Relaxed crystal structures

TmTl3 (Pm-3m), relaxed in r2SCAN:
{"group": "Pm-3m", "cell": {"a": 4.698}, "sites": [["Tm", "1a", 0, 0, 0], ["Tl", "3c", 0, 0.5, 0.5]]}

TmTl (Pm-3m), relaxed in r2SCAN:
{"group": "Pm-3m", "cell": {"a": 3.725}, "sites": [["Tm", "1a", 0, 0, 0], ["Tl", "1b", 0.5, 0.5, 0.5]]}

TmHgPb (P-62m), relaxed in r2SCAN:
{"group": "P-62m", "cell": {"a": 7.973, "c": 4.287}, "sites": [["Tm", "3f", 0.608, 0, 0], ["Hg", "3g", 0.2683, 0, 0.5], ["Pb", "2d", "1/3", "2/3", 0.5], ["Pb", "1a", 0, 0, 0]]}

TmHgPb (P-62m), relaxed in r2SCAN:
{"group": "P-62m", "cell": {"a": 8.634, "c": 3.589}, "sites": [["Tm", "3f", 0.6389, 0, 0], ["Pb", "3g", 0.3016, 0, 0.5], ["Hg", "2d", "1/3", "2/3", 0.5], ["Hg", "1a", 0, 0, 0]]}

TmMgPb (I4/mmm), relaxed in r2SCAN:
{"group": "I4/mmm", "cell": {"a": 4.387, "c": 15.843}, "sites": [["Tm", "4e", 0, 0, 0.3347], ["Mg", "4c", 0, 0.5, 0], ["Pb", "4e", 0, 0, 0.1387]]}

TmTl7 (Fm-3m), relaxed in r2SCAN:
{"group": "Fm-3m", "cell": {"a": 9.622}, "sites": [["Tm", "4a", 0, 0, 0], ["Tl", "4b", 0.5, 0.5, 0.5], ["Tl", "24d", 0, 0.25, 0.25]]}

TmTl8 (I4/mmm), relaxed in r2SCAN:
{"group": "I4/mmm", "cell": {"a": 10.308, "c": 4.816}, "sites": [["Tm", "2a", 0, 0, 0], ["Tl", "8h", 0.3339, 0.3339, 0], ["Tl", "8i", 0.3314, 0, 0]]}

NaTmTl4Pb2 (I4/mmm), relaxed in r2SCAN:
{"group": "I4/mmm", "cell": {"a": 6.615, "c": 10.045}, "sites": [["Tm", "2a", 0, 0, 0], ["Na", "2b", 0, 0, 0.5], ["Pb", "4c", 0, 0.5, 0], ["Tl", "8f", 0.25, 0.25, 0.25]]}

TmTl7 (Im-3m), relaxed in r2SCAN:
{"group": "Im-3m", "cell": {"a": 7.682}, "sites": [["Tm", "2a", 0, 0, 0], ["Tl", "6b", 0, 0.5, 0.5], ["Tl", "8c", 0.25, 0.25, 0.25]]}

TmTl9 (Cmmm), relaxed in r2SCAN:
{"group": "Cmmm", "cell": {"a": 4.802, "b": 25.037, "c": 4.753}, "sites": [["Tm", "2a", 0, 0, 0], ["Tl", "2c", 0.5, 0, 0.5], ["Tl", "4i", 0, 0.4052, 0], ["Tl", "4j", 0, 0.0941, 0.5], ["Tl", "4i", 0, 0.189, 0], ["Tl", "4j", 0, 0.3023, 0.5]]}

SrTmTl5Pb (Immm), relaxed in r2SCAN:
{"group": "Immm", "cell": {"a": 6.751, "b": 6.801, "c": 9.79}, "sites": [["Tm", "2a", 0, 0, 0], ["Sr", "2c", 0.5, 0.5, 0], ["Pb", "2b", 0, 0.5, 0.5], ["Tl", "2d", 0.5, 0, 0.5], ["Tl", "8k", 0.25, 0.25, 0.25]]}

TmTl9 (P4/mmm), relaxed in r2SCAN:
{"group": "P4/mmm", "cell": {"a": 3.502, "c": 23.902}, "sites": [["Tm", "1a", 0, 0, 0], ["Tl", "2h", 0.5, 0.5, 0.087], ["Tl", "2g", 0, 0, 0.1854], ["Tl", "2h", 0.5, 0.5, 0.2956], ["Tl", "2g", 0, 0, 0.3965], ["Tl", "1d", 0.5, 0.5, 0.5]]}

TmTl6 (Fm-3m), relaxed in r2SCAN:
{"group": "Fm-3m", "cell": {"a": 9.386}, "sites": [["Tm", "4a", 0, 0, 0], ["Tl", "24d", 0, 0.25, 0.25]]}
